Relaxed structures from a DFT study of perovskite SrTiO3 with 2 Ta for Ti and 1 Sr vacancy in 4 formula units; lowest arrangement found, stress-free

They can include metastable forms, forms that only their symmetry keeps from distorting, and reference structures, such as a clean host or a free molecule. Many lattices were held, and may come from another functional. Learned potentials proposed many of the starting structures, and made any amorphous part.

A crystal, started in the perovskite structure (12 O, 3 Sr, 2 Ta and 2 Ti atoms), loosely relaxed in PBEsol with the lattice free:
19
Lattice="3.8915 3.8956 0.0011 3.8934 -3.8975 -0.003 0.002 -0.0041 -7.9276" pbc="T T T"
O 3.912 -2.373 -5.974
Ta 1.96 -1.949 -5.983
Ta 1.957 1.943 -5.979
O 3.912 2.35 -5.978
O 2.299 -0.012 -5.888
O 5.532 -0.013 -5.88
O 1.97 -1.963 -4.009
O 1.976 1.925 -4.007
Sr 3.895 -3.897 -3.834
Sr 3.89 0.005 -3.719
O 3.927 -1.988 -2.078
O 1.898 -0.026 -2.053
O 5.94 -0.028 -2.063
O 3.925 1.945 -2.068
Ti 5.804 -1.913 -1.912
Ti 5.801 1.982 -1.913
Sr 3.882 -3.883 -0.179
O 1.974 -1.97 -0.018
O 1.962 1.94 -0.016

A crystal, started in the perovskite structure (12 O, 3 Sr, 2 Ta and 2 Ti atoms), loosely relaxed in PBEsol with the lattice free:
19
Lattice="3.9052 3.8858 0.0035 3.9336 -3.9142 -0.0004 -0.003 -0.0038 -7.9319" pbc="T T T"
O 5.819 -1.8 -7.857
O 5.837 1.728 -7.917
O 2.013 -0.022 -6.185
O 3.89 -2.152 -5.964
Ti 5.833 -1.987 -6.038
O 3.871 2.089 -5.987
Ta 5.824 1.906 -5.917
O 5.776 -0.04 -5.803
O 1.907 -1.781 -3.955
Sr 7.761 -0.058 -4.023
O 1.911 1.767 -3.928
Ti 5.839 -2.006 -2.161
O 5.954 -0.046 -2.076
Ta 5.831 1.914 -2.031
O 3.908 -1.993 -1.891
O 3.88 1.928 -1.869
O 1.891 -0.016 -1.725
Sr 3.886 -0.036 -0.052
Sr 7.788 -0.046 -0.034

A crystal, started in the perovskite structure (Sr3Ta2Ti2O12), relaxed in PBEsol with the lattice free:
{"group": "C2", "cell": {"a": 7.811, "b": 7.863, "c": 7.84, "beta": 90.03}, "sites": [["O", "4c", 0.0016, 0.7525, 0.2194], ["O", "4c", 0.0016, 0.2626, 0.7354], ["O", "4c", 0.2265, 0.2527, 0.9991], ["O", "4c", 0.228, 0.7517, 0.4967], ["O", "4c", 0.2432, 0.5029, 0.7585], ["O", "4c", 0.2435, 0.5058, 0.2414], ["Sr", "2a", 0, 0.0017, 0], ["Sr", "2a", 0, 0.4988, 0], ["Sr", "2b", 0, 0.4996, 0.5], ["Ta", "4c", 0.2491, 0.7506, 0.7422], ["Ti", "4c", 0.2494, 0.2495, 0.7484]]}

A crystal, started in the perovskite structure (Sr3Ta2Ti2O12), relaxed in r2SCAN+rVV10 with the lattice free:
{"group": "C2", "cell": {"a": 7.824, "b": 7.854, "c": 7.854, "beta": 90.02}, "sites": [["O", "4c", 0.0014, 0.7512, 0.2245], ["O", "4c", 0.0015, 0.2608, 0.7403], ["O", "4c", 0.232, 0.2527, 0.9993], ["O", "4c", 0.2325, 0.7523, 0.4969], ["O", "4c", 0.2431, 0.5026, 0.7581], ["O", "4c", 0.2433, 0.5052, 0.2418], ["Sr", "2a", 0, 0.0023, 0], ["Sr", "2a", 0, 0.5, 0], ["Sr", "2b", 0, 0.5005, 0.5], ["Ta", "4c", 0.2493, 0.7515, 0.7419], ["Ti", "4c", 0.2497, 0.2508, 0.7481]]}

A crystal, started in the perovskite structure (Sr3Ta2Ti2O12), relaxed in LDA with the lattice free:
{"group": "C2", "cell": {"a": 7.742, "b": 7.806, "c": 7.771, "beta": 90.02}, "sites": [["O", "4c", 0.0019, 0.7537, 0.2145], ["O", "4c", 0.002, 0.2613, 0.7314], ["O", "4c", 0.2222, 0.2517, 0.9991], ["O", "4c", 0.2232, 0.7506, 0.4961], ["O", "4c", 0.2416, 0.5022, 0.7591], ["O", "4c", 0.242, 0.5055, 0.2408], ["Sr", "2a", 0, 0.0031, 0], ["Sr", "2a", 0, 0.4991, 0], ["Sr", "2b", 0, 0.4999, 0.5], ["Ta", "4c", 0.249, 0.7515, 0.7422], ["Ti", "4c", 0.2497, 0.2508, 0.7487]]}
